Relaxed surfaces of LiVO2 (P63/mmc)

Miller indices refer to the conventional cell with roughly a = 2.7 Å, c = 10.1 Å. A slab's termination, or an adsorbate's site, needn't be the most stable one. Unless it was free, the lattice is the bulk crystal's, which may come from another functional.

A (0001) slab (8 Li, 16 O and 8 V atoms), relaxed in r2SCAN:
32
Lattice="2.7167 0 0 0 4.7054 0 0 0 34.7173" pbc="T T F"
Li 0 0.017 7.629
O 0 1.555 8.615
O 1.358 3.939 8.561
V 1.358 0.796 9.817
V 0 3.125 9.78
O 0 1.575 11.031
O 1.358 3.915 11.005
Li 1.358 2.358 12.321
Li 0 4.701 12.317
O 1.358 0.783 13.619
O 0 3.138 13.62
V 0 1.569 14.838
V 1.358 3.922 14.839
O 1.358 0.785 16.057
O 0 3.137 16.058
Li 0 0 17.359
Li 1.358 2.353 17.359
O 0 1.568 18.66
O 1.358 3.921 18.66
V 1.358 0.784 19.879
V 0 3.137 19.878
O 0 1.569 21.098
O 1.358 3.92 21.097
Li 1.358 2.357 22.4
Li 0 4.7 22.396
O 1.358 0.777 23.686
O 0 3.143 23.713
V 0 1.557 24.9
V 1.358 3.933 24.938
O 1.358 0.797 26.102
O 0 3.12 26.156
Li 1.358 2.335 27.088

A (0001) slab (4 Li, 8 O and 4 V atoms), relaxed in r2SCAN with the first 8 atoms held:
16
Lattice="2.7167 0 0 -1.3583 2.3527 0 0 0 33.4162" pbc="T T F"
O 0 1.568 12.319
V 1.358 0.784 13.538
O 0 1.568 14.757
Li 0 0 16.058
O 1.358 0.784 17.359
V 0 1.568 18.577
O 1.358 0.784 19.796
Li 0 0 21.097
O 1.358 0.784 7.385
V 0 1.568 8.466
O 1.358 0.784 9.714
Li 0 0 10.981
O 0 1.568 22.419
V 1.358 0.784 23.632
O 0 1.568 24.902
Li 0 0 25.996

A (10-13) slab (24 Li, 48 O and 24 V atoms), relaxed in r2SCAN:
96
Lattice="5.4334 0 0 1.3583 12.3043 0 0 0 26.1229" pbc="T T F"
O 2.716 6.878 6.964
Li 5.423 3.893 7.431
O 2.745 1.815 7.742
O 5.455 2.02 7.868
O 5.433 8.054 8.03
V 1.351 6.686 8.151
V 4.08 6.686 8.152
Li 1.247 9.892 8.212
Li 4.188 9.88 8.211
O 2.705 11.207 8.264
O 5.438 11.332 8.266
V 0.077 0.434 8.549
V 2.634 0.373 8.555
O 1.33 4.819 8.589
O 4.103 4.82 8.591
Li 4.018 2.731 9.076
Li 1.44 2.8 9.073
O 1.366 0.844 9.909
O 4.075 0.852 9.86
V 2.717 5.311 9.966
V 5.433 5.316 9.992
O 1.37 6.798 10.057
O 4.064 6.798 10.058
Li 5.432 8.288 10.161
O 1.355 9.753 10.237
O 4.075 9.753 10.237
Li 2.717 8.259 10.316
V 2.714 11.189 10.385
V 5.433 11.22 10.365
O 2.718 3.412 10.542
O 5.436 3.419 10.562
Li 2.734 1.465 11.185
Li 5.42 1.48 11.167
O 1.352 11.734 11.716
O 4.078 11.73 11.716
V 1.359 3.962 11.904
V 4.077 3.962 11.901
O 2.717 5.406 11.958
O 5.434 5.41 11.974
Li 1.351 6.898 12.115
Li 4.082 6.897 12.121
O 2.716 8.391 12.228
O 5.432 8.394 12.218
V 1.354 9.84 12.269
V 4.077 9.839 12.27
O 1.36 2.075 12.515
O 4.076 2.073 12.516
Li 1.355 0.082 13.058
Li 4.078 0.076 13.065
O 2.716 10.389 13.607
O 5.432 10.388 13.608
V 2.714 2.623 13.853
V 5.438 2.622 13.854
O 1.36 4.068 13.905
O 4.075 4.071 13.895
Li 2.709 5.566 14.002
Li 5.441 5.564 14.008
O 1.358 7.053 14.148
O 4.074 7.056 14.165
V 2.715 8.501 14.222
V 5.433 8.501 14.219
O 2.714 0.732 14.407
O 5.439 0.729 14.407
Li 4.058 10.998 14.938
Li 1.371 10.983 14.956
O 1.356 9.043 15.561
O 4.074 9.05 15.581
V 4.078 1.273 15.738
V 1.359 1.243 15.758
Li 4.075 4.203 15.807
O 2.716 2.709 15.886
O 5.437 2.71 15.886
Li 1.359 4.175 15.962
O 2.728 5.664 16.065
O 5.422 5.664 16.066
V 1.358 7.147 16.13
V 4.074 7.151 16.157
O 5.426 11.618 16.214
O 2.717 11.61 16.262
Li 2.774 9.732 17.047
Li 5.352 9.663 17.05
O 2.689 7.642 17.532
O 5.461 7.644 17.533
V 6.715 12.029 17.574
V 4.157 12.089 17.568
O 1.353 1.13 17.857
O 4.087 1.255 17.859
Li 2.604 2.582 17.912
Li 5.544 2.571 17.911
V 2.711 5.776 17.971
V 5.441 5.776 17.972
O 1.359 4.408 18.093
O 1.336 10.442 18.255
O 4.047 10.647 18.381
Li 1.369 8.569 18.692
O 4.076 5.585 19.159

A (10-10) slab (10 Li, 20 O and 10 V atoms), relaxed in r2SCAN:
40
Lattice="2.7167 0 0 0 10.0786 0 0 0 27.1078" pbc="T T F"
V 1.358 2.52 7.444
O 0 1.287 8.063
O 0 3.753 8.063
Li 1.358 5.108 8.893
Li 1.358 10.01 8.893
V 0 2.52 9.675
O 0 6.336 9.66
O 0 8.782 9.66
V 1.358 7.559 10.349
O 1.358 1.309 10.451
O 1.358 3.73 10.451
Li 0 5.069 11.184
Li 0 10.049 11.184
V 1.358 2.52 12.018
O 1.358 6.356 11.961
O 1.358 8.762 11.961
V 0 7.559 12.741
O 0 1.302 12.798
O 0 3.737 12.798
Li 1.358 0 13.554
Li 1.358 5.039 13.554
O 0 6.341 14.31
O 0 8.776 14.31
V 0 2.52 14.367
O 1.358 1.317 15.147
O 1.358 3.722 15.147
V 1.358 7.559 15.09
Li 0 0.029 15.924
Li 0 5.01 15.924
O 1.358 6.349 16.657
O 1.358 8.769 16.657
V 1.358 2.52 16.758
O 0 1.297 17.448
O 0 3.743 17.448
V 0 7.559 17.433
Li 1.358 0.069 18.215
Li 1.358 4.97 18.215
O 0 6.326 19.045
O 0 8.792 19.045
V 1.358 7.559 19.664

A (10-14) slab (14 Li, 28 O and 14 V atoms), relaxed in r2SCAN:
56
Lattice="2.7167 0 0 0 13.7893 0 0 0 26.0241" pbc="T T F"
O 1.358 5.877 7.412
V 0 4.502 7.481
O 0 2.593 7.592
Li 0 7.458 7.75
Li 0 0.419 7.95
O 1.358 9.085 8.097
O 0 12.116 8.088
V 0 10.457 8.572
V 1.358 2.849 9.003
O 1.358 0.859 9.273
O 0 4.301 9.328
Li 1.358 12.628 9.528
Li 1.358 5.832 9.572
O 0 7.278 9.826
O 1.358 10.684 9.956
V 1.358 8.694 10.143
V 0 1.222 10.713
O 1.358 2.64 10.977
O 0 13.066 11.047
Li 0 4.148 11.308
Li 0 11.066 11.361
O 1.358 5.638 11.586
O 0 9.017 11.556
V 0 7.065 11.835
V 1.358 13.424 12.451
O 0 1.061 12.698
O 1.358 11.471 12.784
Li 1.358 2.549 13.012
Li 1.358 9.444 13.012
O 1.358 7.418 13.24
O 0 4.038 13.326
V 1.358 5.464 13.573
V 0 11.823 14.189
O 1.358 13.25 14.438
O 0 9.871 14.468
Li 0 0.951 14.716
Li 0 7.822 14.664
O 1.358 2.459 15.048
O 0 5.822 14.977
V 0 3.877 15.311
V 1.358 10.194 15.881
O 1.358 8.205 16.069
O 0 11.61 16.198
Li 1.358 6.26 16.496
Li 1.358 13.056 16.452
O 0 0.798 16.696
O 1.358 4.24 16.751
V 1.358 2.25 17.021
V 0 8.432 17.453
O 0 6.772 17.937
O 1.358 9.803 17.927
Li 0 4.68 18.074
Li 0 11.43 18.274
O 0 2.506 18.432
V 0 0.597 18.543
O 1.358 13.011 18.612
